Relaxed structures from a DFT study of the aqueous cleavage of the Sn-O bond of Sn(OH)3-OSn(OH)3 (a cluster model of SnO2) by acetic acid; 3 further explicit waters

They can include metastable forms and fragments. Learned potentials proposed many of the starting structures.

The reactants' complex (2 C, 16 H, 12 O and 2 Sn atoms, singlet), relaxed in B3LYP-D4 in a continuum of water:
32
pbc="F F F"
O 2.849 0.25 1.086
Sn 2.18 0.417 -0.814
O 4.01 0.402 -1.695
O 1.562 2.228 -1.446
O 0.273 0.298 0.082
Sn -1.597 0.389 -0.85
O -1.234 2.122 -1.744
O -1.228 -1.224 -1.967
O -2.639 0.263 0.835
O 1.781 -0.718 3.22
C 0.535 -0.388 3.469
C 0.008 -0.902 4.774
O -0.145 0.283 2.685
O 1.551 -1.18 -1.863
O -3.587 0.471 -1.811
O -3.224 -1.2 -3.8
H 3.816 0.168 1.127
H 4.572 1.113 -1.349
H 2.171 2.606 -2.101
H -2.359 -1.362 -3.348
H -4.329 0.203 -1.241
H -2.049 0.218 1.61
H -3.618 -0.114 -2.634
H -1.014 -0.545 4.946
H 0.67 -0.581 5.593
H 0.021 -2.004 4.755
H 2.139 -0.329 2.342
H -0.247 -1.34 -2.024
H 2.164 -1.404 -2.581
H 0.234 0.346 1.078
H -3.003 -0.776 -4.644
H -0.262 2.289 -1.692

The products' complex (2 C, 16 H, 12 O and 2 Sn atoms, singlet), relaxed in B3LYP-D4 in a continuum of water:
32
pbc="F F F"
O -0.795 2.388 0.936
Sn 0.022 1.686 2.652
O -1.57 2.012 3.865
O 1.26 2.753 3.796
O -0.025 -0.308 2.745
Sn 0.232 -0.96 -1.07
O 1.402 0.705 -0.997
O 1.162 -1.564 0.62
O -1.004 -2.54 -1.278
O 1.506 -1.826 -2.675
C 0.843 -1.243 -3.598
C 1.173 -1.446 -5.039
O -0.132 -0.506 -3.236
O 1.803 1.62 1.348
O -1.427 0.217 -0.394
O -2.416 -1.056 1.666
H -1.623 2.861 1.125
H -2.336 1.488 3.581
H 0.815 3.007 4.622
H 1.115 1.391 -1.621
H -1.937 -0.267 0.335
H -1.521 -2.667 -0.466
H 2.561 1.138 1.718
H 0.912 -0.554 -5.622
H 0.561 -2.288 -5.404
H 2.232 -1.705 -5.162
H 0.988 -2.503 0.791
H 1.647 1.255 0.399
H -1.609 -0.832 2.201
H 0.494 -0.728 2.009
H -1.172 1.104 0.024
H -3.157 -0.633 2.127

An intermediate (2 C, 16 H, 12 O and 2 Sn atoms, singlet), relaxed in B3LYP-D4 in a continuum of water:
32
pbc="F F F"
O 1.961 3.263 0.552
Sn 1.354 1.995 -0.868
O 2.625 2.707 -2.278
O -0.366 2.381 -1.864
O 0.031 1.083 0.542
Sn -1.341 -0.496 0.407
O -2.567 -2.056 0.107
O -1.962 0.375 -1.499
O -2.759 0.503 1.425
O -0.423 -1.418 2.076
C 0.41 -0.918 2.939
C 0.78 -1.844 4.067
O 0.879 0.232 2.859
O 2.135 0.136 -1.027
O 0.182 -1.549 -0.787
O -1.17 -1.625 -3.172
H 1.434 3.168 1.362
H 2.581 3.675 -2.335
H -0.197 2.693 -2.768
H -1.408 1.195 -1.733
H 1.009 -0.974 -0.919
H -2.439 1.381 1.683
H -0.166 -1.738 -1.694
H -0.131 -2.124 4.618
H 1.209 -2.769 3.652
H 1.497 -1.37 4.747
H -1.816 -0.273 -2.235
H 2.778 0.062 -1.751
H 0.457 0.939 1.44
H -0.721 -1.426 -4.009
H -1.777 -2.357 -3.37
H -2.08 -2.847 -0.168

An intermediate (2 C, 16 H, 12 O and 2 Sn atoms, singlet), relaxed in B3LYP-D4 in a continuum of water:
32
pbc="F F F"
O 1.012 -2.155 1.351
Sn -0.927 -2.368 0.9
O -1.235 -4.292 1.408
O -2.325 -1.732 2.158
O -0.625 -0.187 0.311
Sn 0.896 0.607 -1.383
O -0.602 1.916 -1.8
O 2.081 -0.902 -0.86
O -0.268 -0.781 -2.617
O 0.501 1.313 1.974
C 1.37 2.002 1.396
C 2.177 3.019 2.155
O 1.643 1.905 0.137
O -1.408 -2.464 -1.055
O 2.166 1.198 -2.822
O -2.754 1.022 -0.502
H 1.399 -3 1.634
H -0.633 -4.886 0.932
H -0.741 -1.493 -2.057
H -3.313 0.462 -1.063
H 1.805 1.954 -3.311
H -0.952 -0.347 -3.157
H -0.357 2.807 -1.5
H 3.247 2.781 2.051
H 1.896 3.036 3.215
H 2.017 4.012 1.707
H 1.775 -1.364 -0.046
H -1.541 -3.379 -1.353
H -2.119 1.475 -1.12
H -2.41 -0.765 2.15
H -1.534 0.22 0.075
H -0.238 0.388 1.091

A reactant or product on its own (6 H, 7 O and 2 Sn atoms, singlet), relaxed in B3LYP-D4 in a continuum of water:
15
pbc="F F F"
O -0.421 2.334 -2.634
Sn 0.18 0.632 -1.827
O -1.184 -0.805 -1.9
O 1.748 0.266 -2.974
O 0.705 0.895 0.064
Sn 0.072 -0.106 1.635
O -0.636 1.274 2.857
O -1.339 -1.302 0.886
O 1.493 -1.067 2.622
H -1.204 2.687 -2.177
H -1.347 -1.128 -0.982
H 2.152 -0.593 -2.761
H -0.697 0.946 3.771
H -1.331 -2.187 1.29
H 1.81 -1.846 2.132

A reactant or product on its own (2 C, 6 H, 5 O and 1 Sn atoms, singlet), relaxed in B3LYP-D4 in a continuum of water:
14
pbc="F F F"
C -1.466 -1.063 0.785
C -1.131 -1.258 -0.67
O -1.755 -2.002 -1.412
O -0.093 -0.579 -1.163
Sn 1.142 0.758 -0.266
O 2.561 1.067 -1.59
O 0.089 2.317 0.335
O 2.118 -0.041 1.242
H -1.696 -0.002 0.973
H -2.326 -1.682 1.069
H -0.596 -1.332 1.405
H 2.228 1.503 -2.393
H -0.604 2.55 -0.307
H 1.53 -0.236 1.992
